Relaxed structures: Fm-3m KF(100) on Fd-3m ZnGa2O4(100)

5 cells of KF(100) on 2 of ZnGa2O4(100), with [031] along [001]; the film is strained by −0.2% and −0.2% in the plane and +0.3% along its normal. The learned potential PET-MAD placed the film on the substrate, for up to three pairs of terminations. DFT then relaxed up to 6 Å on each side of the interface, with the rest of the substrate held and the rest of the film rigid, and the same atoms of each slab alone.

The strained slab of Fm-3m KF(100) alone (35 F and 35 K atoms), relaxed in r2SCAN+rVV10:
70
Lattice="5.8848 5.8848 0 -5.8848 5.8848 0 0 0 30.24" pbc="T T F"
K 1.055 1.729 7.174
F -1.3 2.906 7.191
K -3.653 4.083 7.174
F 2.231 4.083 7.191
K -0.122 5.26 7.174
F -2.477 6.437 7.191
K 3.409 6.437 7.174
F 1.054 7.614 7.191
K -1.299 8.791 7.174
F -0.123 11.145 7.191
F 1.054 1.73 9.818
K -1.299 2.906 9.827
F -3.654 4.083 9.818
K 2.232 4.083 9.827
F -0.123 5.26 9.818
K -2.476 6.437 9.827
F 3.408 6.437 9.818
K 1.055 7.614 9.827
F -1.3 8.791 9.818
K -0.122 11.145 9.827
K 1.055 1.729 12.473
F -1.299 2.906 12.473
K -3.653 4.083 12.473
F 2.232 4.083 12.473
K -0.122 5.26 12.473
F -2.476 6.437 12.473
K 3.409 6.437 12.473
F 1.055 7.614 12.473
K -1.299 8.79 12.473
F -0.122 11.144 12.473
F 1.055 1.729 15.12
K -1.299 2.906 15.12
F -3.653 4.083 15.12
K 2.232 4.083 15.12
F -0.122 5.26 15.12
K -2.476 6.437 15.12
F 3.409 6.437 15.12
K 1.055 7.614 15.12
F -1.299 8.79 15.12
K -0.122 11.144 15.12
K 1.055 1.729 17.767
F -1.299 2.906 17.767
K -3.653 4.083 17.767
F 2.232 4.083 17.767
K -0.122 5.26 17.767
F -2.476 6.437 17.767
K 3.409 6.437 17.767
F 1.055 7.614 17.767
K -1.299 8.79 17.767
F -0.122 11.144 17.767
F 1.06 1.731 20.427
K -1.292 2.915 20.415
F -3.648 4.085 20.427
K 2.239 4.092 20.415
F -0.117 5.262 20.427
K -2.468 6.446 20.415
F 3.414 6.439 20.427
K 1.062 7.623 20.415
F -1.294 8.793 20.427
K -0.114 11.153 20.415
F -1.301 2.905 23.043
F 2.23 4.082 23.043
F -2.478 6.435 23.043
F 1.053 7.612 23.043
F -0.124 11.143 23.043
K 1.054 1.728 23.066
K -3.654 4.082 23.066
K -0.123 5.259 23.066
K 3.408 6.436 23.066
K -1.3 8.79 23.066
